Relaxed surfaces of ScZnPt6 (P4/mmm)

Miller indices refer to the conventional cell with roughly a = 3.9 Å, c = 7.9 Å. A slab's termination, or an adsorbate's site, needn't be the most stable one. Unless it was free, the lattice is the bulk crystal's, which may come from another functional.

A (112) slab with H added as an adsorbate (1 H, 24 Pt, 4 Sc and 4 Zn atoms), relaxed in RPBE with the first 16 atoms held:
33
Lattice="5.6611 0 0 0 9.7575 0 0 0 21.8582" pbc="T T F"
Zn 2.831 1.572 6.166
Pt 1.445 3.993 6.212
Pt 4.216 3.993 6.212
Pt 2.831 6.437 6.203
Sc 0 6.456 6.182
Pt 0 1.57 6.308
Pt 1.413 8.944 6.308
Pt 4.248 8.944 6.308
Pt 0 4.819 8.509
Sc 2.831 4.825 8.469
Pt 1.411 7.279 8.525
Pt 4.25 7.279 8.525
Zn 0 9.699 8.525
Pt 1.421 2.352 8.554
Pt 4.24 2.352 8.554
Pt 2.831 9.697 8.59
Pt 1.417 0.742 10.835
Pt 4.245 0.742 10.835
Pt 2.831 3.203 10.849
Pt 1.406 5.656 10.805
Pt 4.255 5.656 10.805
Pt 0 8.071 10.76
Zn 2.831 8.074 10.819
Sc 0 3.188 10.91
Pt 2.831 6.445 13.034
Pt 1.419 8.818 13.036
Pt 4.242 8.818 13.036
Pt 0 1.534 13.208
Sc 2.831 1.536 13.15
Pt 1.406 4.026 13.19
Pt 4.255 4.026 13.19
Zn 0 6.432 13.175
H 0 3.152 14.115

A (112) slab with H added as an adsorbate (1 H, 24 Pt, 4 Sc and 4 Zn atoms), relaxed in RPBE with the first 16 atoms held:
33
Lattice="5.6611 0 0 0 9.7575 0 0 0 21.8582" pbc="T T F"
Zn 2.831 1.572 6.166
Pt 1.445 3.993 6.212
Pt 4.216 3.993 6.212
Pt 2.831 6.437 6.203
Sc 0 6.456 6.182
Pt 0 1.57 6.308
Pt 1.413 8.944 6.308
Pt 4.248 8.944 6.308
Pt 0 4.819 8.509
Sc 2.831 4.825 8.469
Pt 1.411 7.279 8.525
Pt 4.25 7.279 8.525
Zn 0 9.699 8.525
Pt 1.421 2.352 8.554
Pt 4.24 2.352 8.554
Pt 2.831 9.697 8.59
Pt 1.417 0.722 10.833
Pt 4.244 0.722 10.833
Pt 2.831 3.188 10.842
Pt 1.412 5.659 10.797
Pt 4.25 5.659 10.797
Pt 0 8.069 10.797
Sc 0 3.185 10.889
Zn 2.831 8.076 10.855
Pt 2.831 6.418 13.04
Pt 1.387 4.014 13.141
Pt 4.274 4.014 13.141
Pt 1.393 8.819 13.1
Pt 4.268 8.819 13.1
Pt 0 1.593 13.154
Sc 2.831 1.566 13.154
Zn 0 6.431 13.173
H 2.831 9.156 14.129

A (112) slab with H added as an adsorbate (1 H, 24 Pt, 4 Sc and 4 Zn atoms), relaxed in RPBE with the first 16 atoms held:
33
Lattice="5.6611 0 0 0 9.7575 0 0 0 21.8582" pbc="T T F"
Zn 2.831 1.572 6.166
Pt 1.445 3.993 6.212
Pt 4.216 3.993 6.212
Pt 2.831 6.437 6.203
Sc 0 6.456 6.182
Pt 0 1.57 6.308
Pt 1.413 8.944 6.308
Pt 4.248 8.944 6.308
Pt 0 4.819 8.509
Sc 2.831 4.825 8.469
Pt 1.411 7.279 8.525
Pt 4.25 7.279 8.525
Zn 0 9.699 8.525
Pt 1.421 2.352 8.554
Pt 4.24 2.352 8.554
Pt 2.831 9.697 8.59
Pt 1.41 0.766 10.85
Pt 4.251 0.766 10.85
Pt 2.831 3.211 10.846
Pt 1.407 5.671 10.801
Pt 4.254 5.671 10.801
Pt 0 8.092 10.76
Zn 2.831 8.091 10.816
Sc 0 3.203 10.898
Pt 2.831 6.451 13.045
Pt 1.422 8.819 13.034
Pt 4.239 8.819 13.034
Pt 1.382 4.05 13.14
Pt 4.279 4.05 13.14
Pt 0 1.566 13.241
Sc 2.831 1.556 13.154
Zn 0 6.453 13.199
H 0 2.231 14.689

A (112) slab with OH added as an adsorbate (1 H, 1 O, 24 Pt, 4 Sc and 4 Zn atoms), relaxed in RPBE with the first 16 atoms held:
34
Lattice="5.6611 0 0 0 9.7575 0 0 0 21.8582" pbc="T T F"
Zn 2.831 1.572 6.166
Pt 1.445 3.993 6.212
Pt 4.216 3.993 6.212
Pt 2.831 6.437 6.203
Sc 0 6.456 6.182
Pt 0 1.57 6.308
Pt 1.413 8.944 6.308
Pt 4.248 8.944 6.308
Pt 0 4.819 8.509
Sc 2.831 4.825 8.469
Pt 1.411 7.279 8.525
Pt 4.25 7.279 8.525
Zn 0 9.699 8.525
Pt 1.421 2.352 8.554
Pt 4.24 2.352 8.554
Pt 2.831 9.697 8.59
Pt 1.424 0.739 10.836
Pt 4.226 0.74 10.836
Pt 1.406 5.665 10.793
Pt 4.245 5.666 10.794
Zn 2.825 8.072 10.822
Pt 5.657 8.085 10.755
Pt 2.824 3.176 10.859
Sc 5.655 3.191 10.853
Pt 2.822 6.434 13.049
Pt 1.397 8.791 13.02
Pt 4.243 8.791 13.021
Pt 5.645 1.582 13.083
Pt 1.369 4.045 13.102
Pt 4.272 4.042 13.103
Zn 5.651 6.432 13.204
Sc 2.813 1.54 13.585
O 2.748 1.468 15.451
H 2.702 1.399 16.41

A (112) slab with OH added as an adsorbate (1 H, 1 O, 24 Pt, 4 Sc and 4 Zn atoms), relaxed in RPBE with the first 16 atoms held:
34
Lattice="5.6611 0 0 0 9.7575 0 0 0 21.8582" pbc="T T F"
Zn 2.831 1.572 6.166
Pt 1.445 3.993 6.212
Pt 4.216 3.993 6.212
Pt 2.831 6.437 6.203
Sc 0 6.456 6.182
Pt 0 1.57 6.308
Pt 1.413 8.944 6.308
Pt 4.248 8.944 6.308
Pt 0 4.819 8.509
Sc 2.831 4.825 8.469
Pt 1.411 7.279 8.525
Pt 4.25 7.279 8.525
Zn 0 9.699 8.525
Pt 1.421 2.352 8.554
Pt 4.24 2.352 8.554
Pt 2.831 9.697 8.59
Pt 5.641 8.089 10.745
Pt 1.412 0.739 10.834
Pt 1.393 5.665 10.786
Pt 4.238 5.666 10.792
Zn 2.823 8.079 10.805
Pt 4.231 0.782 10.881
Pt 2.804 3.19 10.85
Sc 5.639 3.183 10.869
Pt 1.375 8.735 12.994
Pt 4.197 8.762 13.026
Pt 5.594 1.501 13.144
Pt 4.228 4.016 13.113
Pt 1.319 4.103 13.082
Pt 2.818 6.418 13.053
Zn 5.604 6.428 13.234
Sc 2.767 1.537 13.335
O 1.494 1.643 14.917
H 1.283 2.38 15.512

A (112) slab (24 Pt, 4 Sc and 4 Zn atoms), relaxed in RPBE with the first 16 atoms held:
32
Lattice="5.6611 0 0 0 9.7575 0 0 0 21.8582" pbc="T T F"
Zn 2.831 1.572 6.166
Pt 1.445 3.993 6.212
Pt 4.216 3.993 6.212
Pt 2.831 6.437 6.203
Sc 0 6.456 6.182
Pt 0 1.57 6.308
Pt 1.413 8.944 6.308
Pt 4.248 8.944 6.308
Pt 0 4.819 8.509
Sc 2.831 4.825 8.469
Pt 1.411 7.279 8.525
Pt 4.25 7.279 8.525
Zn 0 9.699 8.525
Pt 1.421 2.352 8.554
Pt 4.24 2.352 8.554
Pt 2.831 9.697 8.59
Pt 1.42 0.733 10.833
Pt 4.241 0.733 10.833
Pt 2.831 3.195 10.846
Pt 1.409 5.661 10.804
Pt 4.252 5.661 10.804
Pt 0 8.076 10.767
Zn 2.831 8.067 10.832
Sc 0 3.186 10.889
Pt 2.831 6.434 13.05
Pt 1.419 8.819 13.048
Pt 4.242 8.819 13.048
Pt 1.387 4.008 13.143
Pt 4.274 4.008 13.143
Sc 2.831 1.547 13.177
Pt 0 1.57 13.156
Zn 0 6.426 13.182
